Relaxed point defects in Be4SeS3 (P-43m)

Each is one defect in a periodic cell, named by the atoms that it adds and removes. Nearby atoms may have rearranged, and its site needn't be the most stable one. Unless it was free, the lattice is the bulk crystal's, which may come from another functional.

P in place of one S atom (Be32PS23Se8, charge +1, atomic moments summing to 1.2 μB), loosely relaxed in r2SCAN+rVV10:
64
Lattice="9.8607 0 0 0 9.8607 0 0 0 9.8607" pbc="T T T"
Se 0.004 0.021 0.022
Se 0.01 4.893 0.032
S 7.405 7.397 0.002
Be 3.69 3.656 1.248
Be 1.387 1.252 1.251
Be 6.173 1.257 1.258
Be 8.469 3.703 1.266
Be 1.267 6.201 1.267
Be 6.185 6.208 1.258
Be 3.681 8.575 1.252
Be 8.605 8.598 1.27
P 0.021 2.415 2.416
S 2.485 4.929 2.442
S 4.929 2.462 2.463
S 7.357 4.952 2.481
S 0 7.395 2.464
S 4.93 7.392 2.463
S 2.507 9.831 2.465
S 7.374 9.856 2.457
Be 1.275 8.591 3.643
Be 3.69 1.247 3.658
Be 8.469 1.267 3.705
Be 1.382 3.718 3.721
Be 6.168 3.668 3.669
Be 3.672 6.207 3.675
Be 8.598 6.2 3.657
Be 6.188 8.579 3.676
Se 0.011 0.03 4.895
S 2.485 2.44 4.931
Se 4.919 4.937 4.938
Se 9.855 4.9 4.902
S 2.454 7.392 4.927
S 7.402 7.394 4.932
Se 4.935 9.848 4.94
S 7.356 2.48 4.954
Be 1.267 1.266 6.203
Be 6.184 1.257 6.21
Be 3.672 3.674 6.208
Be 8.598 3.655 6.201
Be 1.269 6.19 6.191
Be 6.195 6.198 6.199
Be 3.66 8.587 6.198
Be 8.579 8.597 6.193
S 7.405 0.001 7.399
S 0 2.463 7.396
S 4.93 2.461 7.393
S 2.454 4.926 7.394
S 7.402 4.931 7.395
S 0.006 7.394 7.395
S 4.93 7.393 7.394
S 2.46 9.855 7.392
Be 3.682 1.251 8.576
Be 8.604 1.268 8.599
Be 1.275 3.642 8.592
Be 6.187 3.675 8.58
Be 3.66 6.196 8.589
Be 8.579 6.192 8.598
Be 1.272 8.597 8.599
Be 6.202 8.588 8.589
S 2.508 2.464 9.831
Se 4.935 4.938 9.85
Se 4.933 9.847 9.849
S 7.374 2.455 9.856
S 2.46 7.39 9.857

P in place of one S atom (Be32PS23Se8, charge +3), relaxed in r2SCAN+rVV10:
64
Lattice="9.8607 0 0 0 9.8607 0 0 0 9.8607" pbc="T T T"
Se 4.889 0.023 0.01
S 7.386 2.437 0.017
Se 0.013 4.944 0.003
Be 1.578 1.019 0.73
Be 8.296 3.938 0.987
Be 3.934 8.254 0.951
Be 6.197 6.191 1.237
Be 8.591 8.554 1.237
Be 6.152 1.267 1.286
Be 3.686 3.684 1.262
Be 1.26 6.164 1.322
S 7.299 9.757 2.398
S 4.924 2.492 2.464
S 2.427 4.846 2.485
S 7.392 4.953 2.471
S 4.891 7.343 2.457
S 0.002 7.422 2.465
S 2.085 0.47 2.618
P 0.4 1.759 3.164
Be 8.273 1.087 3.645
Be 6.132 8.554 3.648
Be 6.174 3.688 3.65
Be 3.622 6.141 3.654
Be 8.626 6.202 3.657
Be 1.217 8.568 3.681
Be 3.71 1.426 3.769
Be 1.406 3.609 3.868
Se 0.079 0.175 4.95
S 7.391 2.469 4.882
Se 0.001 4.905 4.905
Se 4.955 4.973 4.929
S 2.458 7.426 4.88
S 7.396 7.413 4.902
Se 4.897 9.857 4.886
S 2.625 2.544 5.141
Be 1.27 6.203 6.133
Be 6.171 1.272 6.153
Be 8.601 3.676 6.18
Be 6.205 6.212 6.197
Be 3.67 8.592 6.173
Be 1.381 1.37 6.336
Be 3.78 3.766 6.301
Be 8.418 8.525 6.287
S -0.001 7.434 7.317
S 7.365 0.037 7.383
S 4.998 2.479 7.404
S 9.855 2.504 7.404
S 7.405 4.934 7.38
S 2.463 4.996 7.384
S 4.928 7.414 7.385
S 2.488 9.848 7.407
Be 3.711 1.284 8.522
Be 1.259 3.721 8.534
Be 1.261 8.583 8.54
Be 8.597 1.298 8.555
Be 6.213 3.678 8.586
Be 3.671 6.199 8.565
Be 8.586 6.21 8.552
Be 6.183 8.6 8.577
S 2.515 2.539 9.755
Se 4.931 4.94 9.844
S 7.39 7.396 9.829
Se 9.819 9.841 9.803
S 2.417 7.368 9.855

P in place of one S atom (Be32PS23Se8, charge +2, atomic moments summing to 0.6 μB), relaxed in r2SCAN+rVV10:
64
Lattice="9.8607 0 0 0 9.8607 0 0 0 9.8607" pbc="T T T"
Se 4.901 0.021 0.021
S 7.376 2.431 0.007
Se 0.023 4.915 0.025
Be 1.365 1.193 0.867
Be 8.301 3.91 0.998
Be 3.92 8.288 0.982
Be 6.2 6.189 1.243
Be 8.587 8.574 1.25
Be 6.171 1.26 1.31
Be 3.686 3.687 1.251
Be 1.266 6.185 1.318
S 7.372 9.821 2.445
S 4.917 2.489 2.468
S 2.489 4.925 2.467
S 7.39 4.938 2.476
S 4.928 7.376 2.465
S 9.859 7.418 2.463
S 2.068 0.463 2.67
P 0.473 1.988 2.807
Be 8.502 1.129 3.698
Be 6.182 3.662 3.669
Be 3.658 6.183 3.666
Be 8.619 6.206 3.665
Be 1.169 8.598 3.723
Be 6.187 8.587 3.659
Be 3.675 1.414 3.759
Be 1.43 3.662 3.763
Se 4.895 0 4.882
S 7.409 2.454 4.892
Se 0.011 4.9 4.887
Se 4.945 4.952 4.937
S 2.458 7.428 4.886
S 7.39 7.394 4.922
Se 9.833 9.852 5.047
S 2.551 2.527 5.103
Be 1.265 6.195 6.141
Be 6.183 1.26 6.153
Be 8.602 3.661 6.167
Be 6.203 6.2 6.199
Be 3.665 8.594 6.174
Be 8.512 8.558 6.249
Be 1.291 1.292 6.26
Be 3.732 3.73 6.276
S 7.349 0.006 7.391
S 4.973 2.462 7.394
S 9.846 2.483 7.397
S 7.409 4.924 7.385
S 2.46 4.978 7.386
S 0 7.375 7.371
S 4.924 7.407 7.388
S 2.477 9.848 7.396
Be 3.691 1.265 8.536
Be 8.579 1.268 8.544
Be 1.264 3.692 8.535
Be 1.27 8.571 8.536
Be 6.202 3.666 8.569
Be 3.669 6.192 8.565
Be 8.589 6.188 8.577
Be 6.182 8.594 8.586
S 2.511 2.523 9.767
Se 4.941 4.937 9.838
S 7.391 7.39 9.846
Se 9.82 9.819 9.783
S 2.433 7.374 9.856

P in place of one S atom (Be64PS47Se16, charge -1), relaxed in r2SCAN+rVV10:
128
Lattice="9.8607 9.8607 0 9.8607 0 -9.8607 0 9.8607 -9.8607" pbc="T T T"
Be 13.506 13.527 -18.458
Be 16.053 16.058 -18.462
Be 18.455 18.47 -18.459
Be 11.102 11.149 -18.436
P 9.862 12.325 -17.252
S 14.786 12.326 -17.255
S 17.244 19.704 -17.252
Be 11.126 8.61 -16.056
Be 8.616 11.146 -16.08
Be 13.504 11.126 -16.058
Be 11.105 13.505 -16.079
Be 16.05 13.524 -16.06
Be 13.523 16.057 -16.069
Be 18.457 16.06 -16.06
Be 16.059 18.456 -16.068
S 7.395 7.392 -14.789
Se 9.855 9.85 -14.779
Se 14.789 9.861 -14.791
S 7.384 12.322 -14.774
S 12.338 12.33 -14.773
Se 9.866 14.801 -14.78
Se 14.79 14.79 -14.79
Be 11.13 6.198 -13.526
Be 8.605 8.596 -13.528
Be 13.525 8.597 -13.529
Be 6.198 11.137 -13.527
Be 11.126 11.125 -13.542
Be 16.053 11.122 -13.526
Be 8.594 13.527 -13.542
Be 13.523 13.515 -13.527
Be 18.458 13.524 -13.524
Be 11.115 16.055 -13.528
Be 16.058 16.054 -13.529
Be 13.523 18.459 -13.529
S 7.396 4.929 -12.327
S 4.93 7.395 -12.325
S 9.864 7.395 -12.325
S 7.396 9.86 -12.322
S 12.328 9.86 -12.325
S 9.86 12.325 -12.326
S 14.791 12.322 -12.325
S 12.325 14.791 -12.322
Be 11.126 3.667 -11.113
Be 8.605 6.195 -11.127
Be 13.525 6.196 -11.128
Be 6.197 8.597 -11.124
Be 11.13 8.594 -11.13
Be 16.055 8.595 -11.128
Be 3.661 11.138 -11.126
Be 8.596 11.128 -11.131
Be 13.527 11.122 -11.13
Be 18.455 11.125 -11.114
Be 6.193 13.53 -11.129
Be 11.124 13.524 -11.131
Be 16.059 13.514 -11.126
Be 8.591 16.059 -11.131
Be 13.523 16.054 -11.125
Be 11.115 18.458 -11.126
Se 4.932 4.929 -9.859
Se 9.856 4.94 -9.87
S 2.464 7.393 -9.859
S 7.396 7.398 -9.859
S 12.327 7.396 -9.861
Se 4.929 9.861 -9.859
Se 9.862 9.859 -9.861
Se 14.792 9.86 -9.861
S 7.394 12.327 -9.859
S 12.327 12.324 -9.859
S 17.245 12.328 -9.875
Se 9.859 14.792 -9.861
Se 9.865 19.712 -9.869
Be 8.619 3.641 -8.575
Be 6.199 6.194 -8.585
Be 11.127 6.181 -8.598
Be 3.661 8.597 -8.585
Be 8.597 8.592 -8.595
Be 13.528 8.594 -8.602
Be 6.189 11.128 -8.595
Be 11.126 11.124 -8.598
Be 16.075 11.124 -8.598
Be 8.594 13.527 -8.599
Be 13.532 13.524 -8.595
Be 11.124 16.059 -8.595
S 4.936 2.465 -7.395
S 2.466 4.93 -7.393
S 7.385 4.944 -7.397
S 12.338 4.946 -7.391
S -0.001 7.395 -7.394
S 4.93 7.395 -7.392
S 9.861 7.394 -7.395
S 14.791 7.395 -7.398
S 2.476 9.845 -7.397
S 7.394 9.861 -7.393
S 12.327 9.861 -7.396
S 9.86 12.326 -7.395
S 7.394 14.791 -7.397
Be 6.216 3.666 -6.196
Be 3.667 6.198 -6.194
Be 8.594 6.181 -6.196
Be 6.192 8.594 -6.193
Be 11.124 8.592 -6.199
Be 8.594 11.125 -6.196
Be 13.531 11.128 -6.199
Be 11.127 13.527 -6.196
Se 4.931 0 -4.93
S 2.466 2.466 -4.929
Se 0.001 4.931 -4.929
Se 4.931 4.93 -4.93
S 2.467 7.395 -4.928
S 7.393 7.396 -4.928
S 12.325 7.398 -4.929
Se 9.86 9.859 -4.929
S 7.394 12.324 -4.93
Be 3.667 3.67 -3.665
Be 6.195 6.195 -3.668
Be 8.591 8.593 -3.664
Be 11.124 11.128 -3.663
S 2.464 0 -2.466
S 0 2.465 -2.464
S 4.93 2.468 -2.464
S 2.467 4.932 -2.465
S 7.394 4.931 -2.464
S 4.93 7.395 -2.465
S 9.858 7.395 -2.464
S 7.393 9.859 -2.466
S 2.476 2.463 -0.014
Se 4.929 4.93 0
S 7.393 7.394 -0.001

P in place of one S atom (Be64PS47Se16, atomic moments summing to 0.6 μB), loosely relaxed in r2SCAN+rVV10:
128
Lattice="9.8607 9.8607 0 9.8607 0 -9.8607 0 9.8607 -9.8607" pbc="T T T"
Be 11.158 11.094 -18.478
Be 13.527 13.523 -18.455
Be 16.054 16.056 -18.46
Be 18.461 18.458 -18.471
S 9.858 7.398 -17.258
P 9.967 12.335 -17.264
S 12.351 14.802 -17.244
Be 11.132 8.605 -16.079
Be 13.529 11.127 -16.058
Be 8.479 11.157 -16.087
Be 16.056 13.527 -16.056
Be 13.535 16.064 -16.051
Be 18.456 16.056 -16.064
Be 16.048 18.456 -16.061
Be 11.158 13.545 -16.024
S 7.4 7.403 -14.798
S 12.312 7.405 -14.789
Se 9.861 9.915 -14.845
S 12.361 12.333 -14.769
S 17.254 12.324 -14.79
Se 9.868 14.808 -14.773
Se 14.802 14.8 -14.783
Se 19.718 14.789 -14.791
S 12.33 17.257 -14.785
Be 11.124 6.192 -13.529
Be 8.595 8.61 -13.541
Be 13.523 8.599 -13.531
Be 6.188 11.13 -13.526
Be 11.132 11.147 -13.536
Be 16.055 11.124 -13.526
Be 8.601 13.539 -13.529
Be 13.539 13.532 -13.517
Be 18.456 13.52 -13.527
Be 11.124 16.063 -13.52
Be 16.068 16.062 -13.523
Be 13.527 18.456 -13.526
S 7.399 4.924 -12.319
S 12.31 4.929 -12.314
S 4.935 7.396 -12.325
S 9.862 7.396 -12.325
S 14.782 7.395 -12.325
S 2.469 9.856 -12.324
S 7.4 9.869 -12.332
S 12.311 9.859 -12.335
S 17.252 9.858 -12.324
S 9.858 12.329 -12.327
S 14.792 12.325 -12.323
S 19.719 12.323 -12.322
S 12.33 14.795 -12.324
Be 11.13 3.643 -11.115
Be 8.594 6.182 -11.113
Be 13.521 6.193 -11.125
Be 6.207 8.592 -11.132
Be 11.124 8.598 -11.124
Be 16.051 8.594 -11.129
Be 3.675 11.12 -11.135
Be 8.596 11.132 -11.127
Be 13.513 11.128 -11.137
Be 18.459 11.115 -11.124
Be 6.194 13.528 -11.128
Be 11.124 13.531 -11.131
Be 16.045 13.524 -11.13
Be 8.592 16.059 -11.131
Be 13.525 16.058 -11.128
Be 11.123 18.449 -11.133
Se 4.928 4.931 -9.86
S 2.468 7.396 -9.863
S 7.399 7.391 -9.852
S 12.31 7.384 -9.858
S 17.251 7.395 -9.862
Se 4.942 9.854 -9.867
Se 9.857 9.862 -9.858
Se 14.765 9.85 -9.871
S 2.491 12.315 -9.871
S 7.393 12.328 -9.859
S 12.32 12.327 -9.862
S 17.226 12.309 -9.871
Se 9.857 14.793 -9.862
Se 9.868 19.704 -9.877
Se 9.86 4.879 -9.808
Be 8.479 3.633 -8.564
Be 6.185 6.199 -8.594
Be 11.13 6.184 -8.573
Be 3.678 8.585 -8.603
Be 8.596 8.595 -8.591
Be 13.513 8.586 -8.596
Be 6.196 11.124 -8.598
Be 11.125 11.126 -8.596
Be 16.02 11.117 -8.61
Be 8.595 13.526 -8.598
Be 13.517 13.528 -8.599
Be 11.124 16.06 -8.602
S 7.365 4.941 -7.377
S 4.931 7.394 -7.393
S 9.858 7.393 -7.391
S 14.792 7.397 -7.396
S 2.499 9.842 -7.402
S 7.394 9.86 -7.393
S 12.321 9.857 -7.393
S 17.23 9.856 -7.42
S 4.937 12.326 -7.394
S 9.859 12.326 -7.394
S 14.777 12.326 -7.395
S 7.393 14.79 -7.397
S 12.32 14.794 -7.396
Be 6.16 3.677 -6.189
Be 3.653 6.205 -6.199
Be 8.598 6.192 -6.187
Be 6.194 8.594 -6.195
Be 11.124 8.592 -6.191
Be 8.594 11.125 -6.196
Be 13.517 11.125 -6.195
Be 11.124 13.525 -6.197
Se 4.931 0.001 -4.93
S 7.369 2.49 -4.924
Se 4.905 4.94 -4.92
S 7.391 7.395 -4.927
Se 4.933 9.859 -4.928
Se 9.857 9.859 -4.927
S 12.321 12.324 -4.925
Be 3.653 3.664 -3.658
Be 6.189 6.197 -3.665
Be 8.592 8.592 -3.664
Be 11.124 11.12 -3.662
S 4.931 2.466 -2.466
S 7.39 4.932 -2.465
S 9.858 7.396 -2.464
Se 4.93 4.93 0
